Relaxed surfaces of Sc5Se3 (Pnma)

Miller indices refer to the conventional cell with roughly a = 10.6 Å, b = 8.2 Å, c = 7.3 Å. A slab's termination, or an adsorbate's site, needn't be the most stable one. Unless it was free, the lattice is the bulk crystal's, which may come from another functional.

A (010) slab (40 Sc and 24 Se atoms), relaxed in r2SCAN:
64
Lattice="7.2595 0 0 0 10.5861 0 0 0 31.1103" pbc="T T F"
Se 2.978 3.432 7.648
Se 0.652 8.725 7.648
Sc 2.291 0.753 7.93
Sc 1.339 6.046 7.93
Se 6.476 4.963 9.214
Se 4.413 10.256 9.214
Sc 7.119 0.011 9.434
Sc 3.77 5.304 9.434
Sc 4.763 2.328 9.572
Sc 1.081 3.065 9.614
Sc 6.127 7.621 9.572
Sc 2.549 8.358 9.614
Sc 2.37 0.647 10.978
Sc 1.26 5.94 10.978
Se 6.748 1.796 11.547
Se 3.131 3.462 11.459
Se 4.141 7.089 11.547
Se 0.498 8.756 11.459
Sc 5.951 4.579 11.908
Sc 4.939 9.872 11.908
Se 2.832 0.281 13.532
Sc 4.759 2.124 13.491
Sc 1.16 2.94 13.478
Sc 3.489 5.257 13.529
Se 0.798 5.574 13.532
Sc 6.131 7.417 13.491
Sc 2.47 8.233 13.478
Sc 0.141 10.55 13.529
Sc 5.958 4.565 15.039
Sc 4.931 9.858 15.039
Se 6.801 1.839 15.494
Se 4.088 7.132 15.494
Se 3.171 3.454 15.616
Se 0.458 8.747 15.616
Sc 2.329 0.728 16.071
Sc 1.301 6.021 16.071
Sc 7.118 0.036 17.581
Sc 4.789 2.353 17.632
Sc 1.129 3.169 17.619
Se 6.461 5.012 17.579
Sc 3.771 5.329 17.581
Sc 6.1 7.646 17.632
Sc 2.501 8.462 17.619
Se 4.428 10.305 17.579
Sc 2.321 0.714 19.202
Sc 1.309 6.007 19.202
Se 3.119 3.497 19.563
Se 0.511 8.79 19.563
Se 6.761 1.831 19.651
Se 4.128 7.124 19.651
Sc 6 4.646 20.132
Sc 4.89 9.939 20.132
Sc 4.711 2.228 21.496
Sc 1.133 2.965 21.538
Sc 6.178 7.521 21.496
Sc 2.497 8.258 21.538
Sc 3.489 5.282 21.676
Sc 0.14 10.576 21.676
Se 2.847 0.33 21.896
Se 0.783 5.623 21.896
Sc 5.92 4.54 23.181
Sc 4.969 9.833 23.181
Se 6.608 1.861 23.462
Se 4.282 7.154 23.462

A (021) slab (60 Sc and 36 Se atoms), relaxed in r2SCAN with the first 48 atoms held:
96
Lattice="10.5861 0 0 0 16.6524 0 0 0 28.5936" pbc="T T F"
Sc 4.549 2.88 11.812
Sc 2.933 16.616 11.938
Sc 3.187 8.342 11.967
Se 5.554 0.303 12.129
Sc 9.842 3.788 12.322
Se 7.133 4.745 12.343
Se 7.133 13.12 12.256
Sc 10.562 0.874 12.449
Sc 0.025 9.449 12.589
Se 3.453 5.577 12.696
Sc 0.744 6.534 12.717
Se 3.453 13.855 12.783
Se 5.032 10.019 12.91
Sc 7.399 1.981 13.071
Sc 7.653 10.359 13.101
Sc 6.037 7.443 13.227
Sc 0.744 14.371 13.589
Sc 2.106 3.18 13.745
Sc 2.36 11.454 13.716
Se 10.325 11.794 13.907
Se 8.746 7.959 14.034
Sc 6.037 15.279 14.1
Se 8.746 16.236 14.12
Sc 5.318 12.365 14.227
Sc 5.268 4.287 14.367
Se 1.84 0.416 14.473
Sc 4.549 1.373 14.494
Se 1.84 8.694 14.56
Se 0.261 4.858 14.687
Sc 8.48 13.472 14.849
Sc 8.226 5.198 14.878
Sc 9.842 2.282 15.004
Sc 4.549 9.209 15.367
Sc 2.933 6.293 15.493
Sc 3.187 14.671 15.522
Se 5.554 6.633 15.684
Se 7.133 2.797 15.811
Sc 9.842 10.118 15.877
Se 7.133 11.075 15.898
Sc 10.562 7.204 16.005
Sc 0.025 15.778 16.144
Se 3.453 3.532 16.338
Se 3.453 11.907 16.251
Sc 0.744 12.864 16.272
Se 5.032 16.349 16.465
Sc 7.399 8.311 16.626
Sc 7.653 0.037 16.656
Sc 6.037 13.773 16.782
Se 1.912 12.605 7.72
Sc 4.554 13.204 8.32
Se 5.602 10.775 8.405
Sc 3.047 10.148 8.756
Sc 0.03 11.088 8.831
Sc 9.825 13.983 8.797
Se 7.15 14.768 8.881
Se 3.377 7.39 9.361
Sc 7.48 12.152 9.69
Sc 0.742 8.055 9.956
Se 10.302 5.581 10.222
Sc 2.216 13.401 10.347
Sc 2.272 4.987 10.428
Sc 6.021 8.971 10.449
Sc 5.327 5.937 10.612
Se 8.815 9.791 10.556
Sc 5.275 14.6 10.82
Se 0.339 15.265 10.937
Se 1.851 10.748 11.037
Sc 4.642 11.676 10.964
Se 1.92 2.333 11.096
Sc 8.483 7.085 11.438
Sc 9.939 12.588 11.443
Sc 8.276 15.405 11.422
Sc 2.31 1.247 17.172
Sc 0.647 4.064 17.15
Sc 2.104 9.567 17.155
Se 8.666 14.319 17.498
Sc 5.944 4.976 17.629
Se 8.735 5.904 17.556
Se 10.247 1.388 17.657
Sc 5.311 2.052 17.773
Se 1.771 6.862 18.038
Sc 5.259 10.716 17.982
Sc 4.565 7.681 18.144
Sc 8.37 3.252 18.246
Sc 8.314 11.665 18.165
Se 0.284 11.071 18.372
Sc 9.844 8.598 18.638
Sc 3.106 4.5 18.904
Se 7.21 9.262 19.232
Se 3.436 1.884 19.712
Sc 0.761 2.67 19.797
Sc 10.556 5.565 19.763
Sc 7.539 6.504 19.837
Se 4.984 5.877 20.189
Sc 6.032 3.448 20.274
Se 8.674 4.047 20.874

A (110) slab (40 Sc and 24 Se atoms), relaxed in r2SCAN with the first 26 atoms held:
64
Lattice="7.2595 0 0 0 13.3628 0 0 0 27.7057" pbc="T T F"
Sc 4.923 8.103 11.473
Se 0.449 6.899 11.706
Se 3.181 0.278 11.785
Se 2.833 9.837 12.079
Sc 3.772 2.968 12.223
Sc 0.143 9.611 12.253
Se 6.463 2.743 12.397
Se 6.81 12.302 12.691
Se 4.079 5.681 12.77
Sc 1.294 4.477 13.003
Sc 1.128 1.281 13.523
Sc 2.443 7.761 13.678
Sc 2.336 11.769 13.796
Sc 4.923 9.98 13.91
Sc 4.817 0.625 14.028
Sc 6.132 7.105 14.183
Sc 5.966 3.909 14.703
Se 3.181 2.705 14.936
Se 0.449 9.448 15.015
Se 0.797 5.644 15.309
Sc 3.487 5.418 15.483
Sc 7.117 12.138 15.453
Se 4.427 11.912 15.627
Se 4.079 8.108 15.921
Se 6.81 1.488 16
Sc 2.336 0.284 16.233
Se 2.591 7.157 7.843
Sc 4.825 5.682 8.061
Sc 5.948 2.308 8.243
Sc 4.727 8.836 8.303
Sc 5.943 12.342 8.285
Se 0.017 4.561 8.435
Se 3.413 11.255 8.517
Se 0.733 0.637 8.752
Sc 0.035 7.159 8.928
Sc 3.457 0.623 9.069
Se 3.776 3.492 9.404
Se 6.93 9.97 9.456
Sc 2.282 9.004 9.771
Sc 1.201 2.775 10.411
Sc 2.662 5.812 10.389
Sc 1.241 12.032 10.533
Sc 6.044 0.722 10.769
Sc 6.052 4.875 10.91
Sc 4.774 11.264 10.965
Sc 2.485 10.486 16.741
Sc 1.207 3.512 16.795
Sc 1.216 7.664 16.937
Sc 6.019 9.717 17.172
Sc 4.598 2.574 17.316
Sc 6.058 5.611 17.295
Sc 4.977 12.746 17.935
Se 0.33 11.779 18.25
Se 3.484 4.894 18.302
Sc 3.802 7.764 18.637
Sc 7.224 1.227 18.777
Se 6.527 7.75 18.954
Se 3.846 10.495 19.189
Se 7.242 3.825 19.27
Sc 1.317 9.408 19.421
Sc 2.532 12.914 19.403
Sc 1.311 6.078 19.463
Sc 2.434 2.704 19.645
Se 4.668 1.229 19.863
